Relaxed structures from a DFT study of Ti(CH2)(CH3)Cp2 adsorbed on Si-terminated C54-TiSi2(111)

They can include metastable forms and reference structures, such as a clean host or a free molecule. Learned potentials proposed many of the starting structures, and made any amorphous part.

A slab (C12H15Si64Ti33), relaxed in rev-vdW-DF2 with the first 40 atoms held:
124
Lattice="13.9682 0 0 -5.9337 13.0041 0 0 0 25" pbc="T T F"
Si 10.981 0.555 6
Si 1.509 2.181 6
Si 6.006 3.806 6
Si 10.502 5.432 6
Si 1.03 7.057 6
Si 5.526 8.683 6
Si -3.946 10.308 6
Si 0.551 11.934 6
Si 8.08 1.548 6.934
Si -1.392 3.174 6.934
Si 3.104 4.799 6.934
Si 7.601 6.425 6.934
Si -1.871 8.05 6.934
Si 2.625 9.676 6.934
Si 7.122 11.301 6.934
Si -2.35 12.927 6.934
Ti 13.449 0.798 7.256
Ti 3.977 2.423 7.256
Ti 8.473 4.049 7.256
Ti -0.999 5.674 7.256
Ti 3.498 7.3 7.256
Ti 7.994 8.925 7.256
Ti -1.478 10.551 7.256
Ti 3.019 12.176 7.256
Ti 6.051 0.165 8.19
Ti 10.548 1.791 8.19
Ti 1.076 3.416 8.19
Ti 5.572 5.042 8.19
Ti 10.068 6.667 8.19
Ti 0.597 8.293 8.19
Ti 5.093 9.918 8.19
Ti -4.379 11.544 8.19
Si 1.948 1.04 8.512
Si 6.445 2.666 8.512
Si 10.941 4.291 8.512
Si 1.469 5.917 8.512
Si 5.965 7.542 8.512
Si -3.506 9.168 8.512
Si 0.99 10.793 8.512
Si 5.486 12.419 8.512
Si 8.506 0.461 9.447
Si -1.932 11.824 9.446
Si 13.005 2.072 9.457
Si 3.53 3.7 9.453
Si 8.029 5.332 9.454
Si -1.448 6.951 9.455
Si 3.057 8.583 9.453
Si 7.544 10.205 9.457
Si 4.329 1.288 9.712
Si 8.832 2.927 9.721
Si -0.638 4.54 9.732
Si 3.856 6.166 9.734
Si 8.354 7.796 9.738
Si -1.122 9.425 9.726
Si 3.372 11.056 9.746
Si 7.877 12.667 9.732
Si 10.9 0.655 10.546
Si 1.444 2.282 10.546
Si 5.932 3.93 10.54
Si 10.435 5.535 10.547
Si 0.968 7.156 10.544
Si 5.466 8.793 10.552
Si -4.027 10.413 10.561
Si 0.52 12.063 10.603
Ti 6.807 1.561 11.068
Ti 11.318 3.146 11.13
Ti 1.844 4.767 11.127
Ti 6.337 6.403 11.135
Ti -3.139 8.023 11.127
Ti 1.356 9.649 11.114
Ti 5.856 11.283 11.137
Ti -3.6 12.9 11.127
Ti 13.376 0.919 11.899
Ti 3.916 2.522 11.893
Ti 8.387 4.188 11.896
Ti -1.086 5.78 11.901
Ti 3.415 7.415 11.901
Ti 7.908 9.056 11.905
Ti -1.561 10.644 11.909
Ti 2.901 12.302 11.968
Si 4.804 0.159 12.193
Si 9.2 1.849 12.223
Si -0.752 8.296 12.227
Si 3.752 9.941 12.209
Si -0.261 3.451 12.267
Si 4.222 5.068 12.254
Si 8.715 6.717 12.269
Si 8.255 11.586 12.264
Si 11.09 0.485 12.904
Si 1.618 2.053 12.905
Si 6.108 3.685 12.899
Si 10.589 5.315 12.908
Si 1.124 6.891 12.905
Si 5.622 8.545 12.918
Si -3.837 10.183 12.93
Si 0.579 11.495 13.002
C 1.826 12.25 14.174
H 7.782 0.339 14.256
H 2.827 11.779 14.254
H 1.533 9.274 14.495
H 5.735 1.182 14.849
H -1.658 11.959 15.27
C 1.633 9.555 15.543
H 3.791 10.107 15.691
C 5.669 0.635 15.788
C -1.042 12.469 16.01
C 2.825 9.977 16.175
H -0.444 9.297 16.318
Ti 1.254 11.83 16.281
H 8.955 0.936 16.357
C 0.592 9.569 16.502
H 3.945 12.428 16.575
C 3.03 12.964 16.868
C 6.328 0.962 16.993
H 6.997 1.802 17.149
C -0.881 12.096 17.364
C 2.534 10.233 17.538
C 1.157 9.978 17.745
H -1.351 11.243 17.846
H 9.008 0.148 17.953
C 0.027 13.001 17.968
H 3.24 10.581 18.286
H 0.63 10.074 18.689
H 0.383 12.965 18.995

A slab (C12H15Si64Ti33), relaxed in rev-vdW-DF2 with the first 40 atoms held:
124
Lattice="13.9682 0 0 -5.9337 13.0041 0 0 0 25" pbc="T T F"
Si 10.981 0.555 6
Si 1.509 2.181 6
Si 6.006 3.806 6
Si 10.502 5.432 6
Si 1.03 7.057 6
Si 5.526 8.683 6
Si -3.946 10.308 6
Si 0.551 11.934 6
Si 8.08 1.548 6.934
Si -1.392 3.174 6.934
Si 3.104 4.799 6.934
Si 7.601 6.425 6.934
Si -1.871 8.05 6.934
Si 2.625 9.676 6.934
Si 7.122 11.301 6.934
Si -2.35 12.927 6.934
Ti 13.449 0.798 7.256
Ti 3.977 2.423 7.256
Ti 8.473 4.049 7.256
Ti -0.999 5.674 7.256
Ti 3.498 7.3 7.256
Ti 7.994 8.925 7.256
Ti -1.478 10.551 7.256
Ti 3.019 12.176 7.256
Ti 6.051 0.165 8.19
Ti 10.548 1.791 8.19
Ti 1.076 3.416 8.19
Ti 5.572 5.042 8.19
Ti 10.068 6.667 8.19
Ti 0.597 8.293 8.19
Ti 5.093 9.918 8.19
Ti -4.379 11.544 8.19
Si 1.948 1.04 8.512
Si 6.445 2.666 8.512
Si 10.941 4.291 8.512
Si 1.469 5.917 8.512
Si 5.965 7.542 8.512
Si -3.506 9.168 8.512
Si 0.99 10.793 8.512
Si 5.486 12.419 8.512
Si 3.044 8.572 9.446
Si 7.547 10.213 9.447
Si 8.505 0.448 9.453
Si 13.004 2.081 9.454
Si 3.527 3.699 9.455
Si 8.032 5.332 9.452
Si -1.45 6.953 9.457
Si -1.921 11.825 9.458
Si 4.338 1.289 9.732
Si 8.831 2.915 9.733
Si -0.639 4.544 9.737
Si 3.853 6.173 9.724
Si 8.346 7.806 9.746
Si -1.116 9.415 9.732
Si 3.37 11.04 9.713
Si 7.873 12.68 9.721
Si 10.906 0.678 10.54
Si 1.441 2.283 10.547
Si 5.943 3.904 10.544
Si -4.027 10.408 10.546
Si 0.485 12.034 10.546
Si 10.439 5.541 10.553
Si 0.947 7.161 10.561
Si 5.494 8.812 10.603
Ti 6.819 1.514 11.127
Ti 11.312 3.151 11.135
Ti 1.836 4.771 11.127
Ti 6.331 6.397 11.112
Ti -3.137 8.03 11.138
Ti 1.375 9.648 11.128
Ti 5.848 11.313 11.068
Ti -3.61 12.898 11.13
Ti 13.361 0.936 11.895
Ti 3.888 2.528 11.901
Ti 8.389 4.163 11.901
Ti -1.086 5.804 11.905
Ti 3.413 7.391 11.906
Ti -1.552 10.67 11.899
Ti 2.957 12.273 11.894
Ti 7.874 9.049 11.971
Si 4.223 5.043 12.226
Si 8.726 6.689 12.209
Si 3.847 9.912 12.196
Si 8.241 11.601 12.223
Si 4.713 0.198 12.267
Si 9.197 1.816 12.253
Si -0.279 3.465 12.269
Si -0.739 8.333 12.264
Si 11.083 0.433 12.899
Si 1.595 2.062 12.909
Si 6.098 3.637 12.905
Si 10.595 5.292 12.918
Si 1.137 6.931 12.93
Si -3.839 10.235 12.905
Si 0.658 11.805 12.905
Si 5.55 8.241 13.002
C 6.787 8.992 14.184
H 7.791 8.528 14.263
H 6.8 10.084 14.275
H 6.594 6.028 14.449
H 4.851 11.03 14.98
H 3.322 8.813 15.13
C 6.64 6.284 15.506
H 8.779 6.861 15.767
C 3.912 9.24 15.94
C 4.726 10.404 15.862
H 4.532 5.977 16.175
C 7.795 6.704 16.204
Ti 6.19 8.53 16.28
C 5.555 6.258 16.416
H 7.933 10.656 16.418
H 8.873 9.147 16.581
C 7.954 9.665 16.897
C 5.324 10.607 17.125
C 3.997 8.74 17.258
H 5.996 11.416 17.392
C 7.437 6.92 17.557
H 3.486 7.859 17.634
C 6.057 6.637 17.693
C 4.889 9.567 17.988
H 8.006 9.817 17.987
H 8.102 7.259 18.347
H 5.484 6.699 18.614
H 5.187 9.433 19.026

A slab (C12H15Si64Ti33), relaxed in rev-vdW-DF2 with the first 40 atoms held:
124
Lattice="13.9682 0 0 -5.9337 13.0041 0 0 0 25" pbc="T T F"
Si 10.981 0.555 6
Si 1.509 2.181 6
Si 6.006 3.806 6
Si 10.502 5.432 6
Si 1.03 7.057 6
Si 5.526 8.683 6
Si -3.946 10.308 6
Si 0.551 11.934 6
Si 8.08 1.548 6.934
Si -1.392 3.174 6.934
Si 3.104 4.799 6.934
Si 7.601 6.425 6.934
Si -1.871 8.05 6.934
Si 2.625 9.676 6.934
Si 7.122 11.301 6.934
Si -2.35 12.927 6.934
Ti 13.449 0.798 7.256
Ti 3.977 2.423 7.256
Ti 8.473 4.049 7.256
Ti -0.999 5.674 7.256
Ti 3.498 7.3 7.256
Ti 7.994 8.925 7.256
Ti -1.478 10.551 7.256
Ti 3.019 12.176 7.256
Ti 6.051 0.165 8.19
Ti 10.548 1.791 8.19
Ti 1.076 3.416 8.19
Ti 5.572 5.042 8.19
Ti 10.068 6.667 8.19
Ti 0.597 8.293 8.19
Ti 5.093 9.918 8.19
Ti -4.379 11.544 8.19
Si 1.948 1.04 8.512
Si 6.445 2.666 8.512
Si 10.941 4.291 8.512
Si 1.469 5.917 8.512
Si 5.965 7.542 8.512
Si -3.506 9.168 8.512
Si 0.99 10.793 8.512
Si 5.486 12.419 8.512
Si 8.497 0.445 9.447
Si 13.002 2.088 9.446
Si 3.535 3.699 9.457
Si 8.025 5.326 9.454
Si -1.443 6.957 9.454
Si 3.049 8.577 9.455
Si 7.552 10.209 9.453
Si -1.928 11.83 9.456
Si 4.338 1.288 9.731
Si 8.825 2.913 9.713
Si -0.641 4.554 9.72
Si 3.859 6.167 9.733
Si 8.353 7.792 9.734
Si -1.119 9.421 9.737
Si 3.373 11.05 9.724
Si 7.866 12.683 9.742
Si 1.432 2.283 10.546
Si 5.94 3.908 10.545
Si 10.427 5.553 10.542
Si 0.962 7.161 10.547
Si 5.465 8.78 10.546
Si 10.948 0.682 10.6
Si -4.003 10.417 10.553
Si 0.466 12.038 10.559
Ti 6.828 1.521 11.127
Ti 11.304 3.182 11.074
Ti 1.846 4.773 11.129
Ti 6.34 6.393 11.131
Ti -3.134 8.027 11.134
Ti 1.356 9.649 11.127
Ti 5.85 11.274 11.119
Ti -3.616 12.908 11.134
Ti 3.903 2.546 11.898
Ti 8.409 4.148 11.892
Ti -1.085 5.812 11.896
Ti 3.411 7.409 11.901
Ti 7.912 9.039 11.901
Ti -1.565 10.681 11.904
Ti 2.93 12.273 11.906
Ti 13.336 0.919 11.967
Si 9.293 1.789 12.196
Si -0.265 3.474 12.217
Si 3.74 9.926 12.219
Si 8.257 11.564 12.192
Si 4.713 0.207 12.263
Si 4.232 5.079 12.269
Si 8.72 6.693 12.257
Si -0.759 8.341 12.269
Si 1.619 2.1 12.906
Si 6.111 3.681 12.904
Si 10.604 5.306 12.902
Si 1.117 6.942 12.908
Si 5.618 8.542 12.911
Si -3.85 10.162 12.92
Si 0.656 11.809 12.928
Si 10.998 0.15 12.998
H 13.251 0.286 14.232
C 12.287 0.832 14.173
H 12.396 1.921 14.236
H 6.841 11.009 14.687
H 9.887 2.457 14.821
H 4.185 11.157 15.141
C 6.371 11.224 15.645
C 10.227 2.271 15.839
C 4.969 11.291 15.885
H 12.025 3.583 15.996
H 0.586 0.531 16.165
Ti 11.794 0.48 16.306
H -0.007 2.185 16.48
C 11.345 2.872 16.46
H 8.77 0.745 16.567
C -0.132 1.126 16.752
C 9.645 1.363 16.755
C 7.036 11.467 16.867
H 8.111 11.477 17.019
C 4.777 11.557 17.258
H 0.129 1.012 17.817
C 11.448 2.356 17.776
H 3.817 11.664 17.754
C 6.052 11.693 17.865
C 10.395 1.431 17.965
H 12.212 2.614 18.504
H 10.195 0.871 18.874
H 6.245 11.924 18.91

A slab (C12H15Si64Ti33), relaxed in rev-vdW-DF2 with the first 40 atoms held:
124
Lattice="13.9682 0 0 -5.9337 13.0041 0 0 0 25" pbc="T T F"
Si 10.981 0.555 6
Si 1.509 2.181 6
Si 6.006 3.806 6
Si 10.502 5.432 6
Si 1.03 7.057 6
Si 5.526 8.683 6
Si -3.946 10.308 6
Si 0.551 11.934 6
Si 8.08 1.548 6.934
Si -1.392 3.174 6.934
Si 3.104 4.799 6.934
Si 7.601 6.425 6.934
Si -1.871 8.05 6.934
Si 2.625 9.676 6.934
Si 7.122 11.301 6.934
Si -2.35 12.927 6.934
Ti 13.449 0.798 7.256
Ti 3.977 2.423 7.256
Ti 8.473 4.049 7.256
Ti -0.999 5.674 7.256
Ti 3.498 7.3 7.256
Ti 7.994 8.925 7.256
Ti -1.478 10.551 7.256
Ti 3.019 12.176 7.256
Ti 6.051 0.165 8.19
Ti 10.548 1.791 8.19
Ti 1.076 3.416 8.19
Ti 5.572 5.042 8.19
Ti 10.068 6.667 8.19
Ti 0.597 8.293 8.19
Ti 5.093 9.918 8.19
Ti -4.379 11.544 8.19
Si 1.948 1.04 8.512
Si 6.445 2.666 8.512
Si 10.941 4.291 8.512
Si 1.469 5.917 8.512
Si 5.965 7.542 8.512
Si -3.506 9.168 8.512
Si 0.99 10.793 8.512
Si 5.486 12.419 8.512
Si 8.506 0.461 9.446
Si -1.931 11.823 9.447
Si 13.006 2.072 9.457
Si 3.529 3.699 9.453
Si 8.028 5.332 9.454
Si -1.449 6.951 9.455
Si 3.057 8.583 9.452
Si 7.543 10.204 9.457
Si 4.328 1.286 9.713
Si 8.831 2.928 9.72
Si -0.637 4.54 9.732
Si 3.856 6.165 9.733
Si 8.353 7.795 9.737
Si -1.122 9.425 9.725
Si 3.37 11.056 9.744
Si 7.877 12.666 9.732
Si 10.9 0.655 10.545
Si 1.444 2.281 10.546
Si 5.931 3.931 10.541
Si 10.434 5.534 10.547
Si 0.967 7.154 10.544
Si 5.465 8.792 10.552
Si -4.029 10.412 10.561
Si 0.519 12.063 10.605
Ti 6.806 1.561 11.065
Ti 11.318 3.146 11.13
Ti 1.844 4.766 11.128
Ti 6.337 6.403 11.135
Ti -3.14 8.022 11.127
Ti 1.356 9.647 11.113
Ti 5.856 11.282 11.137
Ti -3.6 12.899 11.128
Ti 13.375 0.918 11.898
Ti 3.916 2.519 11.894
Ti 8.385 4.188 11.895
Ti -1.087 5.78 11.901
Ti 3.414 7.414 11.901
Ti 7.906 9.055 11.904
Ti -1.563 10.643 11.911
Ti 2.901 12.302 11.964
Si 4.806 0.157 12.199
Si 9.2 1.849 12.22
Si -0.753 8.294 12.227
Si 3.751 9.941 12.207
Si -0.262 3.45 12.268
Si 4.223 5.066 12.253
Si 8.713 6.717 12.269
Si 8.253 11.585 12.264
Si 11.088 0.485 12.903
Si 1.617 2.052 12.905
Si 6.108 3.681 12.899
Si 10.588 5.314 12.908
Si 1.123 6.894 12.906
Si 5.62 8.543 12.918
Si -3.84 10.182 12.93
Si 0.578 11.479 13.004
H 7.741 0.351 14.238
H 2.84 11.827 14.216
C 1.821 12.262 14.161
H 1.649 9.274 14.523
H 5.724 1.174 14.931
H -1.585 11.894 15.32
C 1.791 9.574 15.56
H 3.928 10.223 15.586
C 5.694 0.603 15.857
C 2.995 10.057 16.123
C -0.974 12.406 16.063
H 8.944 1.033 16.27
Ti 1.35 11.84 16.287
H -0.227 9.235 16.447
H 4.017 12.572 16.433
C 0.804 9.556 16.573
C 9.028 0.059 16.779
C 6.361 0.922 17.06
H 7.002 1.781 17.227
C -0.777 12.004 17.403
C 2.765 10.321 17.495
C 1.414 10.009 17.779
H 9.127 0.251 17.86
H -1.208 11.123 17.87
C 0.11 12.925 18.016
H 3.493 10.711 18.201
H 0.931 10.097 18.748
H 0.483 12.876 19.036

A slab (C12H15Si64Ti33, net moment 0.7 μB), relaxed in rev-vdW-DF2 with the first 40 atoms held:
124
Lattice="13.9682 0 0 -5.9337 13.0041 0 0 0 25" pbc="T T F"
Si 10.981 0.555 6
Si 1.509 2.181 6
Si 6.006 3.806 6
Si 10.502 5.432 6
Si 1.03 7.057 6
Si 5.526 8.683 6
Si -3.946 10.308 6
Si 0.551 11.934 6
Si 8.08 1.548 6.934
Si -1.392 3.174 6.934
Si 3.104 4.799 6.934
Si 7.601 6.425 6.934
Si -1.871 8.05 6.934
Si 2.625 9.676 6.934
Si 7.122 11.301 6.934
Si -2.35 12.927 6.934
Ti 13.449 0.798 7.256
Ti 3.977 2.423 7.256
Ti 8.473 4.049 7.256
Ti -0.999 5.674 7.256
Ti 3.498 7.3 7.256
Ti 7.994 8.925 7.256
Ti -1.478 10.551 7.256
Ti 3.019 12.176 7.256
Ti 6.051 0.165 8.19
Ti 10.548 1.791 8.19
Ti 1.076 3.416 8.19
Ti 5.572 5.042 8.19
Ti 10.068 6.667 8.19
Ti 0.597 8.293 8.19
Ti 5.093 9.918 8.19
Ti -4.379 11.544 8.19
Si 1.948 1.04 8.512
Si 6.445 2.666 8.512
Si 10.941 4.291 8.512
Si 1.469 5.917 8.512
Si 5.965 7.542 8.512
Si -3.506 9.168 8.512
Si 0.99 10.793 8.512
Si 5.486 12.419 8.512
Si 8.502 0.45 9.459
Si 13.008 2.067 9.453
Si 3.522 3.705 9.45
Si 8.033 5.321 9.455
Si -1.442 6.946 9.456
Si 3.053 8.586 9.455
Si 7.545 10.203 9.452
Si -1.915 11.832 9.451
Si 8.833 2.912 9.735
Si -0.647 4.534 9.717
Si 3.852 6.181 9.712
Si 8.351 7.792 9.728
Si -1.121 9.415 9.733
Si 3.379 11.045 9.738
Si 7.874 12.675 9.72
Si 4.33 1.302 9.755
Si 10.904 0.656 10.549
Si 5.938 3.912 10.536
Si 10.434 5.534 10.546
Si 0.956 7.186 10.54
Si 5.457 8.786 10.546
Si -4.002 10.404 10.54
Si 0.484 12.043 10.549
Si 1.468 2.295 10.662
Ti 6.817 1.526 11.146
Ti 11.308 3.145 11.113
Ti 1.823 4.814 11.053
Ti 6.349 6.4 11.119
Ti -3.133 8.018 11.123
Ti 1.362 9.659 11.139
Ti 5.854 11.276 11.124
Ti -3.608 12.887 11.121
Ti 13.392 0.91 11.902
Ti 8.393 4.167 11.899
Ti -1.054 5.763 11.901
Ti 3.41 7.439 11.894
Ti 7.91 9.031 11.899
Ti -1.557 10.67 11.9
Ti 2.936 12.307 11.902
Ti 3.793 2.541 11.991
Si -0.19 3.386 12.155
Si 4.247 5.11 12.172
Si 8.243 11.549 12.186
Si 4.678 0.204 12.258
Si 9.207 1.832 12.265
Si 8.736 6.699 12.268
Si -0.749 8.318 12.25
Si 3.738 9.968 12.275
Si 11.097 0.447 12.91
Si 6.089 3.692 12.887
Si 10.61 5.284 12.904
Si 1.136 6.915 12.898
Si 5.615 8.566 12.906
Si -3.849 10.149 12.898
Si 0.64 11.832 12.912
Si 1.542 1.401 13.407
H 2.211 3.892 13.858
C 2.555 2.865 14.019
H 3.663 2.824 14.099
H 0.152 4.229 14.789
H -5.117 12.521 14.845
H -3.336 12.527 14.777
C 1.71 0.157 14.92
H 4.838 1.122 15.158
H -0.742 1.773 15.38
C 0.286 3.718 15.741
H 4.888 3.753 15.784
H 1.699 0.405 16.026
C 4.46 1.569 16.077
C -0.183 2.421 16.053
Ti 2.203 2.312 16.189
C 4.482 2.954 16.403
C 0.975 4.226 16.867
H 1.458 5.199 16.932
C 3.864 0.874 17.162
H -2.229 12.804 17.22
C 0.199 2.123 17.395
C 3.88 3.109 17.673
H -0.035 1.213 17.942
C 0.893 3.251 17.901
C 3.497 1.821 18.143
H 3.738 4.051 18.197
H 1.296 3.354 18.904
H 3.007 1.6 19.087
